Relaxed structures from a DFT study of S on C's site at the C core of the basal 30° Shockley partial in SiC (P63mc)

They can include metastable forms and reference structures, such as a clean host or a free molecule. Learned potentials proposed many of the starting structures, and made any amorphous part.

The defect in the dipole's cell (C447SSi448), relaxed in r2SCAN:
896
Lattice="19.1785 -20.1684 -0.681 18.2296 20.1684 0.7312 0 0 12.3107" pbc="T T T"
C 20.716 -0.312 0.022
Si 17.157 0.311 0.049
Si 20.824 -2.201 0.142
C 15.401 -0.329 0.109
Si 11.857 0.268 0.063
C 17.261 -17.957 0.182
Si 20.816 -17.33 0.176
C 20.87 -15.439 0.234
C 20.899 -5.354 0.246
Si 19.109 -4.73 0.235
C 19.057 -2.834 0.17
C 24.435 -2.801 0.19
Si 15.499 -2.221 0.207
Si 26.212 -2.139 0.2
C 15.546 -15.434 0.281
Si 19.102 -14.808 0.25
C 19.133 -12.912 0.285
C 24.487 -12.919 0.299
Si 15.582 -12.289 0.323
Si 20.918 -12.289 0.283
Si 26.279 -12.305 0.343
C 15.591 -10.403 0.325
C 20.929 -10.397 0.297
Si 17.368 -9.773 0.301
Si 22.711 -9.762 0.317
C 17.362 -7.879 0.286
C 22.706 -7.86 0.314
Si 15.584 -7.263 0.303
Si 20.919 -7.245 0.283
C 15.565 -5.376 0.279
Si 13.785 -4.762 0.318
Si 24.475 -4.698 0.28
C 13.748 -2.866 0.285
Si 10.243 -2.313 0.343
C 13.803 -12.903 0.365
C 10.258 -10.39 0.43
C 26.283 -10.401 0.374
Si 12.037 -9.775 0.378
Si 28.068 -9.772 0.445
C 12.033 -7.892 0.361
Si 10.252 -7.286 0.421
Si 26.285 -7.214 0.388
C 10.248 -5.412 0.426
C 26.282 -5.302 0.358
C 28.066 -7.859 0.474
Si 8.476 -4.782 0.496
Si 29.895 -4.702 0.541
C 8.483 -2.902 0.532
C 31.673 -5.353 0.594
C 29.939 -2.804 0.602
Si 4.992 -2.219 0.641
Si 8.633 0.251 0.566
C 3.215 -2.844 0.658
Si 31.752 -2.194 0.686
C 5.062 -0.326 0.731
C 31.878 -0.299 0.832
Si 3.312 0.317 0.761
Si 35.416 0.321 0.83
C 3.397 2.206 0.846
Si 30.142 0.343 0.908
C 8.716 2.129 0.869
Si 6.96 2.81 0.874
Si 5.273 5.348 0.939
C 30.202 2.241 1.024
Si 33.734 2.845 0.956
C 7.047 4.703 0.964
Si 28.482 2.971 1.144
Si 10.68 5.298 1.103
Si 32.014 5.374 1.068
C 10.69 7.208 1.111
Si 12.626 2.875 1.184
C 28.491 4.827 1.165
Si 26.713 5.421 1.245
C 26.71 7.298 1.236
Si 12.473 7.85 1.206
Si 28.488 7.905 1.175
C 12.466 9.75 1.216
Si 24.928 10.4 1.231
C 24.929 12.282 1.225
Si 12.472 12.92 1.247
C 25.005 2.252 1.321
C 12.505 4.714 1.258
C 23.189 4.753 1.331
Si 16.091 5.354 1.343
C 16.06 7.247 1.292
C 21.39 7.266 1.318
Si 17.836 7.878 1.313
Si 23.158 7.898 1.291
C 17.822 9.766 1.297
C 23.152 9.778 1.269
Si 14.25 10.389 1.264
Si 19.6 10.4 1.296
C 14.254 12.289 1.282
C 19.605 12.293 1.3
Si 17.828 12.916 1.309
Si 23.159 12.91 1.27
C 17.852 14.805 1.337
C 23.173 14.793 1.298
Si 16.08 15.438 1.336
Si 21.408 15.433 1.333
Si 25.079 0.351 1.443
C 14.366 2.195 1.442
C 19.721 2.215 1.441
Si 17.938 2.84 1.444
Si 23.232 2.865 1.381
C 17.878 4.727 1.374
Si 21.413 5.374 1.354
C 16.129 17.333 1.395
Si 17.919 17.964 1.41
C 23.349 -0.298 1.534
Si 19.818 0.32 1.547
C 17.997 19.859 1.485
C 18.068 -0.323 1.59
Si 14.466 0.297 1.622
C 19.917 -17.959 1.705
Si 18.156 -17.329 1.729
C 16.399 -2.847 1.744
C 21.734 -2.823 1.703
Si 18.158 -2.212 1.697
Si 23.506 -2.183 1.695
C 12.667 -0.361 1.72
C 18.206 -15.439 1.785
Si 16.44 -14.806 1.819
Si 21.776 -14.814 1.782
C 21.808 -12.914 1.818
Si 18.247 -12.29 1.83
Si 23.596 -12.291 1.838
C 18.258 -10.401 1.838
Si 20.037 -9.768 1.835
C 20.031 -7.871 1.824
Si 18.249 -7.254 1.818
C 18.228 -5.365 1.786
C 23.583 -5.335 1.82
Si 16.446 -4.742 1.8
Si 21.785 -4.719 1.779
C 27.208 -2.724 1.817
Si 12.836 -2.259 1.814
C 16.466 -12.913 1.852
Si 12.923 -12.275 1.915
C 12.927 -10.397 1.908
C 23.605 -10.394 1.861
Si 14.702 -9.773 1.868
Si 25.391 -9.761 1.906
C 14.695 -7.881 1.851
C 25.387 -7.849 1.916
Si 12.914 -7.269 1.888
Si 23.598 -7.232 1.859
C 12.895 -5.38 1.874
Si 11.113 -4.764 1.949
Si 27.192 -4.657 1.903
Si 9.365 -9.774 1.978
C 9.363 -7.898 1.965
Si 7.589 -7.276 2.023
Si 28.965 -7.228 2.031
C 7.596 -5.4 2.044
C 28.976 -5.321 2.049
C 11.067 -2.832 1.958
Si 5.835 -4.748 2.102
Si 7.658 -2.255 2.111
Si 29.052 -2.162 2.143
Si 32.58 -4.724 2.157
C 5.872 -2.854 2.156
C 32.63 -2.827 2.224
Si 2.343 -2.206 2.208
C 7.818 -0.361 2.181
Si 34.429 -2.202 2.261
C 2.412 -0.313 2.28
Si 0.659 0.32 2.305
Si 6.002 0.297 2.258
Si 27.638 0.549 2.349
C 34.517 -0.307 2.358
Si 32.76 0.328 2.397
C 6.078 2.179 2.405
Si 4.309 2.822 2.403
C 29.275 -0.295 2.453
C 32.841 2.218 2.491
Si 9.373 2.834 2.469
C 4.372 4.717 2.466
Si 7.954 5.317 2.536
Si 31.091 2.86 2.565
C 9.746 4.674 2.599
C 31.123 4.75 2.614
C 7.993 7.229 2.566
Si 9.786 7.841 2.642
C 27.623 2.368 2.707
Si 29.37 5.418 2.696
C 29.376 7.296 2.706
C 9.786 9.749 2.673
Si 11.568 10.387 2.745
Si 25.857 2.918 2.83
C 25.831 4.791 2.803
Si 13.413 5.329 2.818
C 13.383 7.226 2.762
C 24.047 7.283 2.827
Si 15.161 7.866 2.818
Si 25.82 7.904 2.781
C 15.147 9.758 2.81
C 20.489 9.771 2.834
C 25.817 9.778 2.762
Si 16.928 10.395 2.833
Si 22.265 10.404 2.813
C 11.57 12.296 2.771
C 16.933 12.291 2.843
C 22.269 12.292 2.812
Si 15.153 12.914 2.83
Si 20.496 12.916 2.839
C 22.366 2.229 2.939
C 15.208 4.714 2.888
C 20.537 4.736 2.905
Si 18.757 5.362 2.905
Si 24.06 5.398 2.853
C 18.728 7.256 2.859
Si 20.5 7.886 2.854
C 15.178 14.806 2.86
C 20.516 14.802 2.867
Si 18.748 15.436 2.884
C 18.792 17.33 2.939
C 26.059 -0.248 2.995
S 11.551 2.186 2.973
C 17.062 2.206 2.994
Si 15.275 2.832 2.977
Si 20.59 2.848 2.965
C 20.707 -0.312 3.104
Si 17.167 0.311 3.106
Si 22.454 0.334 3.055
C 19.055 -2.834 3.25
Si 20.821 -2.2 3.222
C 15.415 -0.334 3.151
C 17.261 -17.957 3.26
Si 20.821 -17.332 3.256
C 20.874 -15.441 3.313
Si 19.104 -14.809 3.328
C 20.898 -5.354 3.325
Si 19.108 -4.73 3.314
C 13.75 -2.874 3.346
C 24.451 -2.789 3.266
Si 15.501 -2.228 3.272
Si 26.24 -2.12 3.283
C 15.547 -15.434 3.358
C 13.804 -12.903 3.442
C 19.134 -12.913 3.363
C 24.489 -12.921 3.377
Si 15.582 -12.289 3.399
Si 20.919 -12.29 3.361
C 15.591 -10.404 3.4
C 20.929 -10.398 3.375
Si 17.369 -9.773 3.378
Si 22.712 -9.764 3.396
C 12.034 -7.893 3.438
C 17.363 -7.88 3.362
C 22.705 -7.862 3.393
Si 15.585 -7.265 3.38
Si 20.919 -7.245 3.362
C 15.567 -5.378 3.354
C 26.284 -5.302 3.434
Si 13.788 -4.768 3.392
Si 24.481 -4.692 3.357
Si 11.828 0.032 3.374
C 10.257 -10.389 3.508
C 26.285 -10.404 3.454
Si 12.037 -9.776 3.454
Si 28.069 -9.773 3.522
Si 10.253 -7.289 3.49
Si 26.285 -7.214 3.465
C 10.247 -5.417 3.498
C 28.067 -7.859 3.55
Si 8.471 -4.795 3.585
Si 29.893 -4.703 3.624
C 8.466 -2.921 3.643
Si 10.218 -2.347 3.61
C 31.672 -5.353 3.672
C 3.217 -2.843 3.73
C 29.935 -2.806 3.692
Si 4.995 -2.218 3.712
Si 31.747 -2.189 3.771
C 5.075 -0.327 3.779
Si 3.32 0.315 3.82
Si 8.588 0.265 3.818
C 31.858 -0.295 3.929
Si 35.418 0.321 3.908
C 3.407 2.203 3.928
Si 30.102 0.351 4.003
C 8.758 2.142 4.05
Si 6.993 2.815 3.985
Si 33.734 2.845 4.033
Si 5.281 5.345 4.024
C 30.204 2.239 4.108
C 7.055 4.704 4.058
Si 32.015 5.374 4.146
Si 7.103 7.859 4.104
C 10.211 -0.528 4.195
Si 28.476 2.928 4.231
C 28.487 4.803 4.247
Si 10.701 5.278 4.182
C 10.696 7.197 4.185
Si 26.715 5.415 4.323
C 26.711 7.295 4.314
Si 12.477 7.846 4.284
Si 28.487 7.907 4.253
C 12.467 9.748 4.293
C 23.152 9.778 4.347
Si 14.25 10.388 4.342
Si 24.928 10.401 4.308
C 24.93 12.283 4.301
Si 12.472 12.92 4.324
Si 23.159 12.911 4.346
C 25.004 2.261 4.395
C 12.534 4.703 4.367
C 23.189 4.754 4.408
Si 16.095 5.351 4.429
Si 21.413 5.374 4.431
C 16.061 7.246 4.371
C 21.389 7.266 4.395
Si 17.836 7.877 4.391
Si 23.158 7.898 4.367
C 17.822 9.766 4.374
Si 19.6 10.4 4.374
C 14.254 12.289 4.359
C 19.605 12.293 4.378
Si 17.829 12.916 4.386
C 17.852 14.804 4.414
C 23.174 14.794 4.371
Si 16.08 15.437 4.413
Si 21.408 15.433 4.409
Si 25.119 0.368 4.503
C 19.721 2.214 4.521
Si 17.939 2.837 4.528
Si 23.233 2.866 4.455
C 17.88 4.725 4.454
C 16.13 17.332 4.472
Si 17.919 17.964 4.488
C 23.369 -0.29 4.594
Si 19.81 0.32 4.628
C 14.469 2.181 4.556
C 17.997 19.858 4.564
C 18.052 -0.32 4.672
Si 14.577 0.284 4.699
Si 12.757 2.877 4.688
C 19.92 -17.961 4.783
Si 18.158 -17.33 4.807
C 16.389 -2.844 4.824
C 21.738 -2.821 4.777
Si 18.152 -2.21 4.777
Si 23.511 -2.175 4.767
C 12.886 -0.401 4.808
C 18.206 -15.44 4.863
Si 16.44 -14.806 4.897
Si 21.777 -14.813 4.862
C 16.466 -12.912 4.93
C 21.81 -12.914 4.897
Si 18.247 -12.291 4.908
Si 23.6 -12.295 4.917
C 18.257 -10.401 4.915
C 23.607 -10.396 4.94
Si 14.707 -9.779 4.946
Si 20.037 -9.769 4.912
C 14.707 -7.895 4.928
C 20.03 -7.872 4.902
Si 18.248 -7.254 4.897
Si 23.598 -7.232 4.935
C 18.225 -5.364 4.864
C 23.585 -5.336 4.895
Si 16.441 -4.741 4.88
Si 21.787 -4.718 4.855
C 27.199 -2.734 4.898
Si 12.891 -2.301 4.912
Si 12.923 -12.275 4.992
C 12.928 -10.396 4.986
Si 25.392 -9.762 4.984
C 9.366 -7.891 5.044
C 25.388 -7.849 4.994
Si 12.932 -7.291 4.966
C 12.931 -5.422 4.954
Si 11.155 -4.848 5.027
Si 27.19 -4.661 4.981
C 11.172 -3.017 5.032
Si 9.366 -9.771 5.056
Si 7.588 -7.278 5.104
Si 28.965 -7.229 5.108
C 7.589 -5.406 5.127
C 28.974 -5.325 5.127
Si 5.827 -4.755 5.181
Si 32.582 -4.726 5.234
C 5.842 -2.869 5.237
Si 7.598 -2.249 5.197
Si 29.023 -2.15 5.222
C 32.635 -2.83 5.3
Si 2.35 -2.207 5.285
Si 34.431 -2.202 5.338
C 7.617 -0.356 5.28
C 2.43 -0.314 5.357
C 34.523 -0.308 5.433
Si 0.667 0.318 5.382
Si 5.922 0.307 5.351
C 29.161 -0.264 5.514
Si 32.771 0.33 5.466
C 6.076 2.188 5.496
Si 4.312 2.831 5.488
C 4.373 4.72 5.548
C 32.844 2.22 5.568
Si 9.803 2.743 5.636
Si 31.094 2.863 5.638
Si 7.995 5.302 5.61
C 8.008 7.217 5.645
C 9.797 4.648 5.685
C 31.124 4.751 5.69
Si 9.794 7.839 5.717
C 9.788 9.749 5.749
C 27.593 2.372 5.78
Si 29.371 5.421 5.765
C 13.389 7.237 5.847
C 29.377 7.297 5.78
C 25.818 9.78 5.839
Si 11.569 10.388 5.821
C 11.57 12.296 5.848
C 10.256 -0.522 5.91
Si 25.842 2.928 5.905
C 25.825 4.798 5.882
Si 13.42 5.341 5.916
Si 24.056 5.401 5.93
C 18.729 7.256 5.937
C 24.045 7.285 5.904
Si 15.165 7.87 5.898
Si 20.5 7.886 5.932
Si 25.82 7.905 5.858
C 15.149 9.761 5.888
C 20.49 9.772 5.912
Si 16.93 10.396 5.91
Si 22.265 10.404 5.89
C 16.934 12.292 5.92
C 22.27 12.293 5.89
Si 15.154 12.914 5.908
Si 20.497 12.917 5.917
C 15.179 14.805 5.937
C 20.518 14.803 5.945
C 11.676 2.149 6.002
C 22.372 2.229 6.017
Si 20.594 2.848 6.045
C 15.219 4.72 5.979
C 20.54 4.736 5.984
Si 18.759 5.362 5.984
Si 18.749 15.437 5.962
C 18.795 17.331 6.017
C 25.951 -0.287 6.051
Si 22.466 0.335 6.123
Si 27.592 0.553 6.143
C 17.085 2.206 6.094
Si 15.305 2.833 6.09
C 20.716 -0.312 6.178
Si 11.883 0.258 6.243
Si 17.17 0.312 6.212
C 17.26 -17.958 6.337
Si 20.821 -17.332 6.335
C 19.057 -2.834 6.325
C 24.435 -2.801 6.345
Si 20.824 -2.2 6.298
C 15.417 -0.335 6.273
C 15.546 -15.435 6.436
C 20.875 -15.442 6.391
Si 19.104 -14.81 6.406
C 19.135 -12.913 6.441
Si 20.92 -12.291 6.439
C 17.363 -7.88 6.442
Si 20.92 -7.245 6.439
C 15.568 -5.379 6.436
C 20.899 -5.354 6.401
Si 19.109 -4.73 6.391
Si 24.475 -4.698 6.435
Si 15.505 -2.225 6.369
Si 26.211 -2.139 6.355
C 13.803 -12.903 6.52
C 24.498 -12.928 6.455
Si 15.582 -12.289 6.479
C 15.591 -10.404 6.481
C 20.929 -10.398 6.453
C 26.287 -10.407 6.53
Si 12.037 -9.776 6.534
Si 17.369 -9.773 6.456
Si 22.712 -9.764 6.473
C 12.034 -7.893 6.517
C 22.706 -7.861 6.47
Si 15.585 -7.265 6.459
Si 26.285 -7.215 6.544
C 26.282 -5.302 6.513
Si 13.789 -4.768 6.481
C 13.756 -2.876 6.456
Si 10.252 -2.324 6.506
C 10.257 -10.39 6.586
Si 28.07 -9.774 6.599
C 28.067 -7.86 6.628
Si 10.253 -7.288 6.578
C 10.25 -5.416 6.584
C 31.673 -5.353 6.749
Si 8.478 -4.785 6.652
Si 29.895 -4.701 6.696
C 8.488 -2.906 6.688
Si 8.664 0.251 6.734
C 3.216 -2.845 6.814
C 29.939 -2.804 6.757
Si 4.994 -2.22 6.798
Si 31.752 -2.193 6.842
C 5.068 -0.329 6.887
Si 3.317 0.314 6.917
C 31.878 -0.299 6.987
Si 35.415 0.321 6.984
C 3.407 2.202 7.008
Si 30.142 0.343 7.063
C 8.851 2.113 7.101
Si 7.045 2.788 7.056
Si 33.733 2.845 7.111
C 7.084 4.683 7.128
Si 5.296 5.335 7.098
C 30.201 2.241 7.179
Si 32.014 5.374 7.223
Si 7.11 7.855 7.18
Si 28.481 2.971 7.299
C 28.491 4.827 7.321
Si 10.705 5.291 7.264
C 10.696 7.207 7.267
Si 28.488 7.905 7.331
C 12.509 4.69 7.434
Si 26.712 5.421 7.4
C 26.71 7.298 7.391
Si 12.477 7.854 7.363
Si 23.158 7.898 7.446
C 12.467 9.753 7.371
C 23.152 9.778 7.425
Si 14.251 10.39 7.419
Si 24.928 10.4 7.386
C 14.254 12.29 7.437
C 24.93 12.281 7.381
Si 12.472 12.921 7.401
Si 23.159 12.91 7.426
C 25.005 2.251 7.476
Si 12.551 2.796 7.547
Si 23.233 2.865 7.536
C 17.886 4.729 7.536
C 23.19 4.753 7.486
Si 16.1 5.358 7.507
Si 21.414 5.374 7.51
C 16.065 7.251 7.451
C 21.39 7.266 7.473
Si 17.838 7.88 7.47
C 17.823 9.768 7.452
Si 19.601 10.401 7.451
C 19.605 12.294 7.456
Si 17.829 12.916 7.464
C 17.852 14.805 7.492
C 23.173 14.792 7.454
Si 16.08 15.438 7.491
Si 21.408 15.432 7.489
Si 25.08 0.351 7.598
C 14.373 2.19 7.613
C 19.731 2.215 7.604
Si 17.952 2.841 7.613
C 16.129 17.332 7.55
Si 17.918 17.964 7.565
C 17.995 19.858 7.64
C 23.349 -0.298 7.69
Si 19.822 0.321 7.707
C 18.074 -0.324 7.752
Si 14.471 0.3 7.784
C 19.914 -17.96 7.858
Si 18.154 -17.329 7.883
C 18.204 -15.439 7.939
Si 21.782 -14.817 7.938
C 18.229 -5.366 7.942
Si 21.785 -4.719 7.934
C 16.403 -2.849 7.904
C 21.734 -2.823 7.858
Si 18.16 -2.212 7.856
Si 23.506 -2.183 7.85
C 12.678 -0.356 7.877
Si 16.439 -14.806 7.974
C 16.466 -12.913 8.008
C 21.813 -12.916 7.974
Si 18.247 -12.29 7.985
Si 23.602 -12.296 7.993
C 18.257 -10.401 7.993
C 23.607 -10.397 8.016
Si 14.702 -9.773 8.023
Si 20.037 -9.768 7.989
C 14.695 -7.881 8.006
C 20.031 -7.872 7.979
Si 12.914 -7.27 8.045
Si 18.25 -7.254 7.974
Si 23.598 -7.232 8.014
C 12.896 -5.383 8.033
C 23.584 -5.335 7.976
Si 16.447 -4.742 7.958
C 27.208 -2.723 7.972
Si 12.835 -2.239 7.982
Si 12.923 -12.276 8.07
C 12.927 -10.397 8.064
Si 9.365 -9.775 8.134
Si 25.392 -9.763 8.06
C 9.363 -7.898 8.122
C 25.388 -7.85 8.071
Si 11.115 -4.761 8.107
Si 27.192 -4.657 8.058
C 11.072 -2.834 8.117
Si 7.589 -7.276 8.18
Si 28.965 -7.227 8.186
C 7.598 -5.4 8.201
C 28.976 -5.321 8.204
Si 5.837 -4.749 8.258
Si 32.58 -4.724 8.312
C 5.874 -2.856 8.312
Si 7.662 -2.256 8.268
Si 29.052 -2.161 8.298
C 7.822 -0.366 8.337
C 32.63 -2.827 8.379
Si 2.342 -2.208 8.362
Si 34.429 -2.202 8.416
C 2.41 -0.315 8.433
Si 6.014 0.29 8.414
C 34.516 -0.307 8.513
Si 0.658 0.319 8.459
Si 27.638 0.55 8.505
C 29.275 -0.295 8.608
Si 32.759 0.328 8.552
C 6.111 2.175 8.564
C 32.84 2.218 8.646
Si 4.327 2.819 8.558
C 4.382 4.713 8.622
Si 9.772 2.729 8.737
Si 31.09 2.86 8.72
Si 7.994 5.302 8.693
C 8.007 7.218 8.724
C 9.79 4.644 8.763
C 31.122 4.75 8.769
Si 9.792 7.845 8.795
C 9.787 9.752 8.828
C 27.623 2.368 8.863
Si 29.37 5.418 8.851
C 13.384 7.234 8.919
C 29.376 7.296 8.861
Si 25.82 7.904 8.937
C 25.817 9.778 8.917
Si 11.569 10.391 8.898
C 11.569 12.299 8.926
Si 25.857 2.918 8.985
C 15.206 4.718 9.044
C 25.832 4.791 8.959
Si 13.405 5.335 8.965
Si 24.06 5.398 9.008
C 18.731 7.258 9.016
C 24.047 7.283 8.982
Si 15.162 7.87 8.974
Si 20.501 7.887 9.01
C 15.148 9.761 8.965
C 20.49 9.772 8.989
Si 16.929 10.396 8.988
Si 22.265 10.404 8.968
C 16.933 12.292 8.998
C 22.269 12.292 8.967
Si 15.153 12.915 8.985
Si 20.496 12.916 8.995
C 15.178 14.807 9.015
C 20.516 14.802 9.022
Si 18.747 15.436 9.04
C 11.611 2.135 9.063
C 22.371 2.229 9.097
Si 15.263 2.829 9.133
Si 20.596 2.849 9.125
C 20.541 4.737 9.063
Si 18.762 5.364 9.063
C 18.791 17.329 9.094
C 26.059 -0.248 9.15
Si 22.456 0.335 9.212
C 17.059 2.207 9.155
C 15.415 -0.336 9.312
C 20.709 -0.313 9.262
Si 17.163 0.311 9.265
C 17.26 -17.957 9.414
Si 20.816 -17.332 9.405
C 19.057 -2.835 9.407
C 24.451 -2.789 9.421
Si 15.5 -2.224 9.43
Si 20.822 -2.2 9.378
Si 26.24 -2.12 9.438
C 15.546 -15.434 9.513
C 20.872 -15.441 9.465
Si 19.102 -14.809 9.482
C 19.134 -12.913 9.517
C 24.493 -12.923 9.533
Si 20.919 -12.29 9.514
C 20.929 -10.397 9.53
Si 17.368 -9.773 9.533
Si 22.712 -9.764 9.549
C 17.363 -7.879 9.518
C 22.705 -7.862 9.547
Si 15.584 -7.263 9.536
Si 20.919 -7.245 9.517
C 15.566 -5.376 9.51
C 20.899 -5.354 9.48
Si 13.786 -4.76 9.549
Si 19.109 -4.731 9.47
Si 24.481 -4.691 9.512
C 13.748 -2.868 9.505
Si 11.795 0.258 9.47
C 13.803 -12.903 9.597
Si 15.582 -12.289 9.555
C 15.591 -10.403 9.555
C 26.286 -10.405 9.608
Si 12.037 -9.775 9.61
C 12.033 -7.893 9.594
Si 10.253 -7.287 9.646
Si 26.285 -7.214 9.62
C 26.284 -5.301 9.589
C 10.257 -10.389 9.664
Si 28.069 -9.771 9.676
C 28.067 -7.858 9.705
C 10.248 -5.415 9.653
Si 8.475 -4.789 9.74
C 31.672 -5.353 9.828
Si 29.893 -4.702 9.779
C 8.474 -2.915 9.798
C 29.935 -2.806 9.847
Si 10.227 -2.312 9.76
C 3.215 -2.844 9.884
Si 4.993 -2.22 9.865
Si 31.747 -2.189 9.926
C 5.07 -0.328 9.928
Si 3.315 0.314 9.971
Si 8.585 0.267 9.979
C 31.858 -0.295 10.084
Si 35.417 0.321 10.062
C 3.399 2.203 10.071
Si 7.011 2.807 10.141
Si 30.102 0.351 10.159
C 8.791 2.142 10.196
Si 33.733 2.846 10.188
C 7.067 4.696 10.206
Si 5.285 5.342 10.179
C 10.214 -0.5 10.32
C 30.204 2.239 10.264
Si 10.696 5.298 10.335
Si 32.015 5.374 10.301
C 10.693 7.211 10.344
Si 7.106 7.858 10.258
Si 28.476 2.927 10.386
C 28.487 4.803 10.402
Si 12.474 7.856 10.435
Si 28.487 7.907 10.409
C 12.466 9.754 10.448
C 12.506 4.692 10.493
Si 26.715 5.415 10.479
C 16.062 7.249 10.526
C 26.711 7.295 10.469
Si 17.836 7.879 10.546
Si 23.159 7.898 10.523
C 17.822 9.767 10.53
C 23.153 9.778 10.502
Si 14.25 10.391 10.496
Si 19.6 10.401 10.529
Si 24.928 10.401 10.463
C 14.254 12.291 10.515
C 19.605 12.293 10.534
C 24.93 12.283 10.457
Si 12.472 12.921 10.48
Si 17.829 12.916 10.542
Si 23.159 12.91 10.501
C 23.173 14.793 10.526
C 25.006 2.261 10.551
Si 12.541 2.802 10.573
Si 23.235 2.866 10.612
C 17.879 4.727 10.609
C 23.19 4.754 10.564
Si 16.093 5.354 10.575
Si 21.415 5.375 10.587
C 21.391 7.267 10.551
C 17.852 14.804 10.57
Si 16.08 15.437 10.569
Si 21.408 15.433 10.564
C 16.13 17.332 10.627
Si 17.919 17.964 10.643
Si 25.119 0.369 10.659
C 14.367 2.193 10.673
C 19.72 2.215 10.678
Si 17.937 2.839 10.678
C 17.996 19.858 10.718
C 18.051 -0.321 10.829
C 23.37 -0.29 10.751
Si 14.543 0.299 10.839
Si 19.809 0.32 10.784
C 19.917 -17.96 10.935
C 21.739 -2.821 10.933
Si 18.151 -2.21 10.932
Si 23.511 -2.175 10.923
C 12.85 -0.364 10.932
Si 18.156 -17.33 10.96
C 18.205 -15.439 11.017
Si 21.771 -14.81 11.014
C 18.225 -5.364 11.02
C 23.585 -5.335 11.05
Si 16.441 -4.74 11.035
Si 21.788 -4.718 11.011
C 16.389 -2.843 10.981
Si 12.875 -2.261 11.049
Si 16.439 -14.806 11.052
C 16.465 -12.912 11.085
C 21.807 -12.912 11.051
Si 12.923 -12.275 11.147
Si 18.247 -12.29 11.062
Si 23.597 -12.292 11.07
C 12.928 -10.396 11.141
C 18.257 -10.401 11.07
C 23.606 -10.394 11.093
Si 14.707 -9.778 11.101
Si 20.037 -9.768 11.067
Si 25.391 -9.76 11.138
C 14.705 -7.893 11.084
C 20.03 -7.871 11.057
C 25.388 -7.848 11.148
Si 12.93 -7.287 11.121
Si 18.247 -7.254 11.052
Si 23.598 -7.231 11.089
C 12.928 -5.418 11.107
Si 27.189 -4.661 11.136
C 27.199 -2.734 11.054
Si 9.366 -9.77 11.211
C 9.365 -7.89 11.199
Si 11.153 -4.835 11.179
C 11.167 -3.003 11.185
Si 7.588 -7.276 11.258
Si 28.965 -7.229 11.264
C 7.589 -5.403 11.281
C 28.973 -5.325 11.283
Si 5.826 -4.754 11.336
Si 7.593 -2.248 11.346
Si 32.582 -4.725 11.389
C 5.838 -2.869 11.39
Si 2.349 -2.207 11.44
Si 29.023 -2.15 11.377
C 7.597 -0.356 11.429
C 32.635 -2.83 11.455
Si 34.431 -2.202 11.493
C 2.428 -0.313 11.51
Si 0.666 0.319 11.536
Si 5.906 0.309 11.5
C 34.523 -0.308 11.589
Si 32.771 0.33 11.621
C 6.043 2.193 11.626
Si 4.29 2.835 11.628
C 29.161 -0.264 11.669
C 32.844 2.22 11.723
C 4.362 4.724 11.697
Si 9.753 2.752 11.791
Si 31.094 2.863 11.794
C 9.781 4.657 11.838
C 31.124 4.751 11.846
Si 7.977 5.312 11.768
C 8.003 7.224 11.802
C 27.594 2.372 11.936
Si 29.371 5.421 11.921
C 29.377 7.297 11.935
Si 9.789 7.847 11.873
C 9.786 9.753 11.906
C 25.826 4.798 12.038
Si 13.408 5.347 12.027
C 13.382 7.238 11.993
Si 15.162 7.87 12.05
Si 25.82 7.905 12.014
C 15.147 9.761 12.043
C 25.818 9.78 11.994
Si 11.569 10.39 11.977
Si 22.265 10.404 12.046
C 11.57 12.297 12.004
C 22.27 12.293 12.045
C 10.233 -0.505 12.063
C 11.62 2.159 12.107
Si 25.843 2.929 12.06
C 15.202 4.718 12.119
C 20.539 4.737 12.139
Si 18.758 5.363 12.137
Si 24.057 5.401 12.086
C 18.729 7.257 12.093
C 24.046 7.286 12.06
Si 20.501 7.887 12.087
C 20.49 9.772 12.067
Si 16.929 10.396 12.066
C 16.933 12.291 12.076
Si 15.153 12.914 12.063
Si 20.496 12.917 12.072
C 15.179 14.805 12.093
C 20.517 14.803 12.1
Si 18.749 15.437 12.117
C 25.952 -0.287 12.207
C 17.055 2.206 12.23
C 22.371 2.229 12.172
Si 15.268 2.83 12.192
Si 20.593 2.848 12.198
C 18.794 17.331 12.172
Si 22.466 0.335 12.278
Si 27.593 0.553 12.299
